Relaxed structures from a DFT study of the reaction O-SiMe2(NMe2)* + H2O → O-SiMe2(OH)* + HNMe2 (co-reactant's ligand exchange; following O-H* + SiMe2(NMe2)2 → O-SiMe2(NMe2)* + HNMe2; the grafted Si is bonded to one O of the surface) on amorphous SiO2 with 4.1 OH per nm²

They can include metastable forms and reference structures, such as a clean host or a free molecule. Learned potentials proposed many of the starting structures, and made any amorphous part.

A slab (C4H25NO61Si30), relaxed in r2SCAN+rVV10 with the first 34 atoms held:
121
Lattice="12.0481 0 0 -0.1842 12.0409 0 0 0 27.5" pbc="T T F"
H 6.495 8.504 6
H 1.397 2.37 6.221
H 5.891 4.253 6.189
H 11.44 11.547 6.236
O 0.269 11.59 6.618
O 0.771 2.226 6.933
O 8.161 3.645 7.092
H 10.634 4.226 7.212
Si 6.606 3.958 7.436
Si 6.571 8.685 7.449
Si 0.771 0.764 7.654
O 7.192 10.182 7.744
H 2.94 4.14 7.884
Si 9.444 3.98 8.027
O 5.941 2.668 8.148
O 7.549 7.546 8.092
O 5.076 8.57 8.086
O 2.237 0.405 8.21
O 6.488 5.182 8.481
O 9.145 0.083 8.704
O 11.695 0.874 8.784
O 9.067 5.368 8.81
O 3.884 10.753 8.875
O 9.703 2.679 8.951
Si 7.654 6.183 8.968
Si 7.948 10.878 9
Si 3.326 0.06 9.346
Si 10.2 1.178 9.301
Si 4.285 9.267 9.312
O 8.806 9.659 9.647
O 2.968 8.441 9.835
O 6.863 11.426 10.101
O 5.329 9.28 10.562
O 2.308 11.819 10.685
Si 3.027 4.302 9.328
O 3.041 5.898 9.445
O 4.471 1.164 9.661
Si 5.37 2.512 9.671
O 4.389 3.744 9.991
O 1.814 3.617 10.165
O 7.32 6.42 10.535
Si 2.864 7.016 10.567
O 6.528 2.614 10.815
O 10.35 1.093 10.901
Si 9.198 9.468 11.213
O 1.423 6.753 11.266
O 11.727 3.275 11.537
O 10.685 9.995 11.486
O 4.142 7.029 11.578
Si 1.291 3.315 11.667
O 9.005 7.955 11.71
Si 7.11 11.489 11.706
O 9.04 3.181 11.77
Si 10.448 2.363 11.91
Si 4.969 8.401 11.913
O 7.971 0.858 12.043
Si 7.611 2.431 12.015
Si 7.661 7.077 11.966
Si 2.007 0.284 12.138
O 8.178 10.355 12.102
O 1.948 1.922 12.225
O 0.328 11.797 12.367
O 6.415 7.997 12.492
O 1.671 4.561 12.678
Si 1.17 6.128 12.745
O 5.868 11.327 12.73
Si 11.424 10.579 12.798
O 3.978 9.258 12.853
O 7.943 6.038 13.162
O 11.704 6.178 13.323
O 0.245 9.332 13.346
O 2.761 11.623 13.263
O 10.724 1.829 13.398
O 7.139 2.756 13.527
O 1.965 7.183 13.705
O 10.354 11.223 13.853
Si 3.371 10.277 13.954
Si 1.167 8.459 14.361
Si 5.956 11.28 14.382
Si 10.316 0.692 14.47
H 8.003 10.374 14.485
Si 8.255 6.431 14.726
O 9.695 7.204 14.74
O 8.771 0.963 14.843
H 1.527 3.665 14.76
Si 11.186 6.607 14.835
Si 7.397 1.859 14.886
O 2.281 9.504 14.882
O 7.125 10.254 14.865
O 4.565 10.698 14.94
O 6.244 0.729 14.961
H 7.002 8.264 15.156
O 7.102 7.329 15.386
O 0.136 7.778 15.41
H 1.771 0.299 15.602
O 8.423 5.071 15.604
O 11.273 0.829 15.736
O 1.205 3.843 15.65
H 11.93 4.688 15.755
H 9.358 4.91 15.847
O 11.134 5.306 15.788
H 7.589 3.699 16.081
H 3.138 1.264 16.181
O 7.3 2.769 16.194
H 1.225 2.976 16.159
C 2.247 0.708 16.493
H 2.394 11.914 17.124
N 1.316 1.6 17.19
Si 11.704 1.054 17.301
H 10.917 3.371 17.664
H -0.105 10.688 17.662
H 9.614 2.197 17.846
C 10.669 2.386 18.065
H 2.838 2.71 18.12
H 10.319 11.131 18.185
C 11.361 11.462 18.168
C 1.928 2.168 18.392
H 1.246 2.874 18.867
H 2.202 1.397 19.124
H 10.775 2.425 19.15
H 11.706 11.518 19.203

A slab (C4H23NO60Si30), relaxed in r2SCAN+rVV10 with the first 34 atoms held:
118
Lattice="12.0481 0 0 -0.1842 12.0409 0 0 0 27.5" pbc="T T F"
H 6.495 8.504 6
H 1.397 2.37 6.221
H 5.891 4.253 6.189
H 11.44 11.547 6.236
O 0.269 11.59 6.618
O 0.771 2.226 6.933
O 8.161 3.645 7.092
H 10.634 4.226 7.212
Si 6.606 3.958 7.436
Si 6.571 8.685 7.449
Si 0.771 0.764 7.654
O 7.192 10.182 7.744
H 2.94 4.14 7.884
Si 9.444 3.98 8.027
O 5.941 2.668 8.148
O 7.549 7.546 8.092
O 5.076 8.57 8.086
O 2.237 0.405 8.21
O 6.488 5.182 8.481
O 9.145 0.083 8.704
O 11.695 0.874 8.784
O 9.067 5.368 8.81
O 3.884 10.753 8.875
O 9.703 2.679 8.951
Si 7.654 6.183 8.968
Si 7.948 10.878 9
Si 3.326 0.06 9.346
Si 10.2 1.178 9.301
Si 4.285 9.267 9.312
O 8.806 9.659 9.647
O 2.968 8.441 9.835
O 6.863 11.426 10.101
O 5.329 9.28 10.562
O 2.308 11.819 10.685
Si 3.019 4.291 9.326
O 3.008 5.886 9.458
O 4.469 1.165 9.66
Si 5.366 2.514 9.668
O 4.388 3.748 9.989
O 1.811 3.565 10.131
O 7.319 6.415 10.535
Si 2.845 7.018 10.566
O 6.529 2.615 10.805
O 10.352 1.099 10.902
Si 9.188 9.473 11.221
O 1.394 6.787 11.258
O 11.731 3.286 11.533
O 10.666 10.002 11.537
Si 1.3 3.304 11.647
O 4.127 7.026 11.574
O 8.995 7.958 11.71
Si 7.101 11.495 11.706
O 9.037 3.188 11.761
Si 10.45 2.378 11.9
Si 4.958 8.396 11.908
O 7.967 0.863 12.045
Si 7.609 2.437 12.005
Si 7.653 7.077 11.966
Si 2.003 0.268 12.142
O 8.163 10.358 12.106
O 1.935 1.905 12.215
O 0.332 11.765 12.389
O 6.402 7.99 12.49
O 1.718 4.571 12.604
Si 1.176 6.113 12.723
O 5.853 11.336 12.723
O 3.969 9.253 12.85
Si 11.407 10.577 12.854
O 7.941 6.047 13.169
O 11.725 6.094 13.342
O 2.754 11.612 13.275
O 10.721 1.857 13.394
O 0.179 9.31 13.434
O 7.124 2.773 13.511
O 1.962 7.173 13.685
O 10.362 11.266 13.914
Si 3.362 10.261 13.96
Si 1.155 8.421 14.385
Si 5.943 11.29 14.374
Si 10.306 0.747 14.49
H 8.012 10.437 14.506
H 1.106 2.406 14.676
Si 8.265 6.458 14.726
O 9.738 7.16 14.737
O 6.228 0.742 14.948
O 8.758 1.012 14.852
Si 7.367 1.885 14.876
Si 11.21 6.508 14.855
O 2.278 9.472 14.883
O 7.128 10.282 14.859
O 4.563 10.685 14.937
H 1.987 3.867 15.138
H 7.053 8.338 15.123
O 7.145 7.406 15.37
O 0.18 7.662 15.441
C 1.567 2.93 15.511
O 8.372 5.108 15.631
O 11.249 0.95 15.77
O 11.075 5.219 15.807
H 2.397 2.323 15.896
H 9.308 4.939 15.873
H 11.685 4.404 15.992
H 7.524 3.74 16.051
O 7.242 2.808 16.171
N 0.558 3.212 16.543
Si 11.705 1.789 17.102
H 1.531 4.934 17.275
H 1.626 0.349 17.498
H 9.636 3.091 17.502
C 1.168 3.972 17.649
C 0.759 0.666 18.082
C 10.229 2.363 18.057
H 2.015 3.439 18.096
H 9.573 1.518 18.273
H 0.426 4.175 18.421
H 0.028 11.806 18.371
H 1.122 1.139 18.997
H 10.509 2.812 19.012

A slab (C2H18O61Si30), relaxed in r2SCAN+rVV10 with the first 34 atoms held:
111
Lattice="12.0481 0 0 -0.1842 12.0409 0 0 0 27.5" pbc="T T F"
H 6.495 8.504 6
H 1.397 2.37 6.221
H 5.891 4.253 6.189
H 11.44 11.547 6.236
O 0.269 11.59 6.618
O 0.771 2.226 6.933
O 8.161 3.645 7.092
H 10.634 4.226 7.212
Si 6.606 3.958 7.436
Si 6.571 8.685 7.449
Si 0.771 0.764 7.654
O 7.192 10.182 7.744
H 2.94 4.14 7.884
Si 9.444 3.98 8.027
O 5.941 2.668 8.148
O 7.549 7.546 8.092
O 5.076 8.57 8.086
O 2.237 0.405 8.21
O 6.488 5.182 8.481
O 9.145 0.083 8.704
O 11.695 0.874 8.784
O 9.067 5.368 8.81
O 3.884 10.753 8.875
O 9.703 2.679 8.951
Si 7.654 6.183 8.968
Si 7.948 10.878 9
Si 3.326 0.06 9.346
Si 10.2 1.178 9.301
Si 4.285 9.267 9.312
O 8.806 9.659 9.647
O 2.968 8.441 9.835
O 6.863 11.426 10.101
O 5.329 9.28 10.562
O 2.308 11.819 10.685
Si 3.029 4.301 9.329
O 3.031 5.897 9.451
O 4.468 1.166 9.662
Si 5.371 2.512 9.672
O 4.394 3.749 9.989
O 1.823 3.606 10.166
O 7.321 6.417 10.536
Si 2.86 7.018 10.572
O 6.527 2.612 10.819
O 10.353 1.092 10.899
Si 9.197 9.47 11.214
O 1.42 6.753 11.276
O 11.727 3.281 11.525
O 10.683 9.994 11.499
O 4.138 7.031 11.58
Si 1.291 3.313 11.665
O 9.005 7.955 11.707
Si 7.112 11.491 11.706
O 9.041 3.185 11.757
Si 10.448 2.369 11.899
Si 4.967 8.403 11.913
O 7.977 0.859 12.04
Si 7.615 2.431 12.014
Si 7.66 7.079 11.966
Si 2.006 0.278 12.139
O 8.178 10.356 12.102
O 1.936 1.917 12.237
O 0.331 11.786 12.372
O 6.414 7.999 12.488
O 1.67 4.553 12.682
O 5.869 11.333 12.73
Si 1.172 6.119 12.754
Si 11.425 10.572 12.811
O 3.976 9.261 12.852
O 7.943 6.05 13.171
O 11.708 6.152 13.344
O 2.762 11.625 13.269
O 10.727 1.835 13.384
O 0.242 9.32 13.355
O 7.16 2.757 13.531
O 1.965 7.173 13.715
O 10.368 11.225 13.875
Si 3.376 10.277 13.959
Si 1.171 8.454 14.371
Si 5.964 11.287 14.383
Si 10.34 0.704 14.471
H 8.027 10.418 14.536
Si 8.244 6.47 14.73
O 9.699 7.219 14.742
H 1.211 3.159 14.801
Si 11.184 6.608 14.842
O 8.797 0.963 14.85
Si 7.422 1.861 14.892
O 2.287 9.499 14.883
O 7.133 10.259 14.861
O 4.574 10.7 14.937
O 6.266 0.734 14.96
H 7.026 8.337 15.141
O 7.101 7.396 15.363
O 0.144 7.766 15.419
H 2.39 0.702 15.59
O 0.631 3.202 15.568
O 8.38 5.123 15.631
O 11.32 0.871 15.728
H 11.736 4.572 15.723
O 11.103 5.323 15.822
H 9.306 4.967 15.902
H 7.578 3.719 16.072
O 7.332 2.778 16.191
Si 0.386 1.82 16.473
C 1.972 0.882 16.584
H 1.642 11.95 17.057
H 2.721 1.43 17.158
H 10.788 2.948 17.895
C 11.724 2.413 18.066
H 0.362 3.086 18.584
H 11.504 1.573 18.728

A slab (C2H18O61Si30), relaxed in r2SCAN+rVV10 with the first 34 atoms held:
111
Lattice="12.0481 0 0 -0.1842 12.0409 0 0 0 27.5" pbc="T T F"
H 6.495 8.504 6
H 1.397 2.37 6.221
H 5.891 4.253 6.189
H 11.44 11.547 6.236
O 0.269 11.59 6.618
O 0.771 2.226 6.933
O 8.161 3.645 7.092
H 10.634 4.226 7.212
Si 6.606 3.958 7.436
Si 6.571 8.685 7.449
Si 0.771 0.764 7.654
O 7.192 10.182 7.744
H 2.94 4.14 7.884
Si 9.444 3.98 8.027
O 5.941 2.668 8.148
O 7.549 7.546 8.092
O 5.076 8.57 8.086
O 2.237 0.405 8.21
O 6.488 5.182 8.481
O 9.145 0.083 8.704
O 11.695 0.874 8.784
O 9.067 5.368 8.81
O 3.884 10.753 8.875
O 9.703 2.679 8.951
Si 7.654 6.183 8.968
Si 7.948 10.878 9
Si 3.326 0.06 9.346
Si 10.2 1.178 9.301
Si 4.285 9.267 9.312
O 8.806 9.659 9.647
O 2.968 8.441 9.835
O 6.863 11.426 10.101
O 5.329 9.28 10.562
O 2.308 11.819 10.685
Si 3.01 4.3 9.332
O 3 5.894 9.478
O 4.472 1.167 9.664
Si 5.364 2.52 9.669
O 4.383 3.752 9.986
O 1.807 3.587 10.157
O 7.337 6.415 10.542
Si 2.84 7.026 10.589
O 6.531 2.648 10.81
O 10.361 1.089 10.899
Si 9.201 9.474 11.211
O 1.407 6.792 11.311
O 10.704 9.972 11.443
O 11.745 3.264 11.573
O 4.126 7.042 11.592
Si 1.312 3.313 11.677
O 9.005 7.966 11.733
Si 7.119 11.501 11.705
O 9.071 3.188 11.762
Si 10.469 2.348 11.918
Si 4.961 8.41 11.916
O 7.985 0.877 11.993
Si 7.636 2.446 11.982
Si 7.659 7.089 11.971
Si 2.011 0.29 12.135
O 8.191 10.373 12.099
O 1.97 1.921 12.226
O 0.325 11.805 12.327
O 6.41 8.006 12.48
O 1.704 4.569 12.652
Si 11.481 10.537 12.737
O 5.882 11.387 12.749
Si 1.169 6.111 12.776
O 3.996 9.28 12.87
O 7.926 6.075 13.2
O 0.348 9.309 13.236
O 2.743 11.625 13.271
O 10.717 1.783 13.406
O 11.704 6.132 13.369
O 7.203 2.752 13.518
O 1.965 7.145 13.762
O 10.422 11.13 13.829
Si 3.361 10.289 13.966
Si 1.171 8.454 14.35
Si 10.351 0.586 14.428
Si 5.931 11.36 14.401
O 8.765 0.763 14.726
Si 7.512 1.812 14.826
Si 8.14 6.524 14.759
H 8.017 10.708 14.781
Si 11.28 6.501 14.931
O 2.285 9.495 14.89
O 7.123 10.37 14.911
O 4.551 10.754 14.943
O 6.251 0.813 14.993
O 9.707 6.83 14.952
H 7.209 8.651 15.042
O 7.206 7.708 15.286
O 0.068 7.851 15.365
H 1.238 2.922 15.457
O 7.661 5.288 15.739
O 11.214 0.7 15.769
H 7.693 3.723 15.94
O 11.705 5.351 15.95
O 7.778 2.749 16.106
H 11.149 4.572 16.167
H 7.033 5.617 16.39
C 1.206 2.555 16.486
H 1.974 1.786 16.599
H 9.546 2.907 16.658
O 10.501 3.099 16.688
Si 11.589 1.865 16.876
H 1.46 3.394 17.136
C 11.451 1.089 18.547
H 0.086 0.242 18.638
H 10.438 0.719 18.721
H 11.688 1.805 19.336

A slab (C2H18O61Si30), relaxed in r2SCAN+rVV10 with the first 34 atoms held:
111
Lattice="12.0481 0 0 -0.1842 12.0409 0 0 0 27.5" pbc="T T F"
H 6.495 8.504 6
H 1.397 2.37 6.221
H 5.891 4.253 6.189
H 11.44 11.547 6.236
O 0.269 11.59 6.618
O 0.771 2.226 6.933
O 8.161 3.645 7.092
H 10.634 4.226 7.212
Si 6.606 3.958 7.436
Si 6.571 8.685 7.449
Si 0.771 0.764 7.654
O 7.192 10.182 7.744
H 2.94 4.14 7.884
Si 9.444 3.98 8.027
O 5.941 2.668 8.148
O 7.549 7.546 8.092
O 5.076 8.57 8.086
O 2.237 0.405 8.21
O 6.488 5.182 8.481
O 9.145 0.083 8.704
O 11.695 0.874 8.784
O 9.067 5.368 8.81
O 3.884 10.753 8.875
O 9.703 2.679 8.951
Si 7.654 6.183 8.968
Si 7.948 10.878 9
Si 3.326 0.06 9.346
Si 10.2 1.178 9.301
Si 4.285 9.267 9.312
O 8.806 9.659 9.647
O 2.968 8.441 9.835
O 6.863 11.426 10.101
O 5.329 9.28 10.562
O 2.308 11.819 10.685
Si 3.01 4.301 9.333
O 2.996 5.896 9.475
O 4.471 1.167 9.663
Si 5.362 2.52 9.668
O 4.383 3.753 9.985
O 1.808 3.593 10.162
O 7.33 6.408 10.543
Si 2.839 7.026 10.589
O 6.531 2.639 10.805
O 10.357 1.091 10.9
Si 9.204 9.471 11.212
O 1.406 6.79 11.314
O 10.701 9.975 11.468
O 11.739 3.272 11.565
O 4.129 7.038 11.587
Si 1.307 3.317 11.681
O 9 7.96 11.717
Si 7.119 11.497 11.702
O 9.062 3.186 11.766
Si 10.465 2.354 11.916
Si 4.96 8.407 11.913
O 7.976 0.873 12.014
Si 7.627 2.445 11.986
Si 7.655 7.084 11.969
Si 2.015 0.29 12.139
O 8.194 10.371 12.101
O 1.962 1.921 12.225
O 0.335 11.795 12.35
O 6.409 8.003 12.482
O 1.697 4.572 12.66
O 5.881 11.356 12.736
Si 1.177 6.121 12.786
Si 11.467 10.547 12.769
O 3.987 9.277 12.857
O 7.93 6.073 13.201
O 0.315 9.311 13.285
O 2.768 11.636 13.269
O 10.725 1.795 13.402
O 11.721 6.142 13.403
O 7.169 2.763 13.511
O 1.983 7.166 13.75
O 10.4 11.163 13.846
Si 3.378 10.294 13.96
Si 10.339 0.624 14.446
Si 1.194 8.468 14.365
Si 5.954 11.32 14.386
H 8.037 10.523 14.572
Si 8.231 6.575 14.73
O 8.765 0.85 14.764
Si 7.457 1.826 14.826
O 9.726 7.2 14.77
Si 11.228 6.618 14.912
O 2.3 9.516 14.89
O 7.145 10.323 14.879
O 4.577 10.718 14.941
O 6.242 0.776 14.966
H 7.111 8.534 15.112
O 7.151 7.588 15.331
O 0.138 7.849 15.416
O 8.212 5.241 15.688
O 11.219 0.751 15.777
H 1.167 3.083 15.779
H 7.58 3.734 15.923
O 11.369 5.471 16.013
O 7.579 2.771 16.125
H 10.902 4.612 16.068
H 8.649 5.39 16.534
H 9.361 2.884 16.601
O 10.31 3.108 16.636
C 1.03 2.664 16.779
H 1.81 1.918 16.941
Si 11.408 1.904 16.945
H 1.175 3.473 17.497
H 10.041 0.734 18.616
C 11.068 1.103 18.574
H 11.732 0.253 18.738
H 11.207 1.807 19.397

A slab (C2H18O61Si30), relaxed in r2SCAN+rVV10 with the first 34 atoms held:
111
Lattice="12.0481 0 0 -0.1842 12.0409 0 0 0 27.5" pbc="T T F"
H 6.495 8.504 6
H 1.397 2.37 6.221
H 5.891 4.253 6.189
H 11.44 11.547 6.236
O 0.269 11.59 6.618
O 0.771 2.226 6.933
O 8.161 3.645 7.092
H 10.634 4.226 7.212
Si 6.606 3.958 7.436
Si 6.571 8.685 7.449
Si 0.771 0.764 7.654
O 7.192 10.182 7.744
H 2.94 4.14 7.884
Si 9.444 3.98 8.027
O 5.941 2.668 8.148
O 7.549 7.546 8.092
O 5.076 8.57 8.086
O 2.237 0.405 8.21
O 6.488 5.182 8.481
O 9.145 0.083 8.704
O 11.695 0.874 8.784
O 9.067 5.368 8.81
O 3.884 10.753 8.875
O 9.703 2.679 8.951
Si 7.654 6.183 8.968
Si 7.948 10.878 9
Si 3.326 0.06 9.346
Si 10.2 1.178 9.301
Si 4.285 9.267 9.312
O 8.806 9.659 9.647
O 2.968 8.441 9.835
O 6.863 11.426 10.101
O 5.329 9.28 10.562
O 2.308 11.819 10.685
Si 3.028 4.301 9.329
O 3.03 5.897 9.451
O 4.468 1.166 9.662
Si 5.37 2.513 9.671
O 4.393 3.749 9.989
O 1.822 3.604 10.165
O 7.321 6.417 10.536
Si 2.859 7.018 10.571
O 6.527 2.614 10.817
O 10.353 1.093 10.899
Si 9.197 9.47 11.214
O 1.42 6.754 11.276
O 11.728 3.28 11.528
O 10.684 9.994 11.499
O 4.139 7.03 11.579
Si 1.292 3.312 11.666
O 9.005 7.956 11.707
Si 7.112 11.491 11.706
O 9.041 3.186 11.757
Si 10.448 2.369 11.899
Si 4.967 8.402 11.913
O 7.976 0.86 12.037
Si 7.615 2.432 12.013
Si 7.66 7.08 11.966
Si 2.007 0.277 12.14
O 8.179 10.357 12.102
O 1.936 1.917 12.237
O 0.332 11.784 12.372
O 6.413 7.999 12.488
O 1.674 4.553 12.68
O 5.87 11.334 12.731
Si 1.174 6.119 12.753
Si 11.426 10.57 12.812
O 3.976 9.261 12.851
O 7.945 6.051 13.171
O 11.71 6.15 13.344
O 2.763 11.625 13.269
O 10.724 1.835 13.386
O 0.242 9.317 13.355
O 7.159 2.758 13.529
O 1.967 7.173 13.714
O 10.37 11.224 13.876
Si 3.376 10.277 13.959
Si 1.173 8.452 14.371
Si 5.962 11.289 14.385
Si 10.336 0.702 14.47
H 8.03 10.438 14.568
Si 8.246 6.471 14.73
O 9.703 7.215 14.743
O 8.789 0.952 14.84
H 1.233 3.142 14.833
Si 11.187 6.604 14.843
Si 7.421 1.86 14.888
O 2.287 9.499 14.883
O 7.13 10.263 14.868
O 4.573 10.699 14.937
O 6.26 0.738 14.96
H 7.03 8.34 15.139
O 7.106 7.4 15.363
O 0.147 7.762 15.42
H 2.38 0.683 15.624
O 0.64 3.189 15.589
O 8.38 5.124 15.632
O 11.303 0.873 15.735
H 11.742 4.569 15.729
O 11.106 5.318 15.822
H 9.305 4.967 15.903
H 7.586 3.719 16.067
O 7.345 2.777 16.188
Si 0.373 1.808 16.492
C 1.944 0.848 16.613
H 1.591 11.908 17.062
H 2.689 1.373 17.214
H 10.801 2.993 17.898
C 11.704 2.406 18.079
H 0.362 3.032 18.628
H 11.426 1.564 18.716

A slab (C2H18O61Si30), relaxed in r2SCAN+rVV10 with the first 34 atoms held:
111
Lattice="12.0481 0 0 -0.1842 12.0409 0 0 0 27.5" pbc="T T F"
H 6.495 8.504 6
H 1.397 2.37 6.221
H 5.891 4.253 6.189
H 11.44 11.547 6.236
O 0.269 11.59 6.618
O 0.771 2.226 6.933
O 8.161 3.645 7.092
H 10.634 4.226 7.212
Si 6.606 3.958 7.436
Si 6.571 8.685 7.449
Si 0.771 0.764 7.654
O 7.192 10.182 7.744
H 2.94 4.14 7.884
Si 9.444 3.98 8.027
O 5.941 2.668 8.148
O 7.549 7.546 8.092
O 5.076 8.57 8.086
O 2.237 0.405 8.21
O 6.488 5.182 8.481
O 9.145 0.083 8.704
O 11.695 0.874 8.784
O 9.067 5.368 8.81
O 3.884 10.753 8.875
O 9.703 2.679 8.951
Si 7.654 6.183 8.968
Si 7.948 10.878 9
Si 3.326 0.06 9.346
Si 10.2 1.178 9.301
Si 4.285 9.267 9.312
O 8.806 9.659 9.647
O 2.968 8.441 9.835
O 6.863 11.426 10.101
O 5.329 9.28 10.562
O 2.308 11.819 10.685
Si 3.029 4.301 9.328
O 3.031 5.897 9.451
O 4.468 1.167 9.661
Si 5.371 2.513 9.672
O 4.394 3.749 9.988
O 1.823 3.606 10.166
O 7.321 6.417 10.536
Si 2.86 7.018 10.572
O 6.527 2.614 10.818
O 10.353 1.092 10.899
Si 9.197 9.47 11.215
O 1.42 6.753 11.277
O 11.727 3.28 11.525
O 10.683 9.995 11.5
O 4.139 7.031 11.58
Si 1.291 3.313 11.665
O 9.005 7.955 11.707
Si 7.111 11.491 11.706
O 9.041 3.185 11.757
Si 10.448 2.369 11.899
Si 4.968 8.402 11.913
O 7.976 0.86 12.039
Si 7.615 2.432 12.013
Si 7.661 7.08 11.966
Si 2.007 0.278 12.139
O 8.178 10.357 12.102
O 1.936 1.917 12.237
O 0.331 11.786 12.372
O 6.414 7.999 12.487
O 1.67 4.552 12.682
O 5.869 11.334 12.731
Si 1.172 6.119 12.754
Si 11.426 10.572 12.812
O 3.976 9.261 12.852
O 7.944 6.05 13.17
O 11.708 6.152 13.345
O 2.763 11.624 13.268
O 10.726 1.837 13.385
O 0.242 9.32 13.355
O 7.159 2.758 13.53
O 1.965 7.173 13.715
O 10.371 11.227 13.878
Si 3.376 10.277 13.959
Si 1.171 8.454 14.371
Si 5.963 11.289 14.384
Si 10.339 0.706 14.472
H 8.03 10.433 14.559
Si 8.244 6.471 14.729
O 9.699 7.219 14.742
O 8.793 0.959 14.846
H 1.208 3.164 14.801
Si 11.184 6.608 14.843
Si 7.421 1.862 14.89
O 2.288 9.499 14.883
O 7.131 10.262 14.865
O 4.573 10.7 14.937
O 6.263 0.736 14.959
H 7.028 8.339 15.14
O 7.101 7.398 15.361
O 0.145 7.766 15.42
H 2.378 0.698 15.559
O 0.632 3.205 15.571
O 8.379 5.124 15.632
O 11.312 0.879 15.733
H 11.736 4.574 15.727
O 11.102 5.324 15.824
H 9.304 4.97 15.905
H 7.581 3.719 16.071
O 7.336 2.778 16.19
Si 0.39 1.819 16.472
C 1.974 0.875 16.559
H 1.648 11.942 17.031
H 2.733 1.419 17.125
H 10.806 2.935 17.921
C 11.75 2.407 18.075
H 0.392 3.086 18.579
H 11.55 1.567 18.742
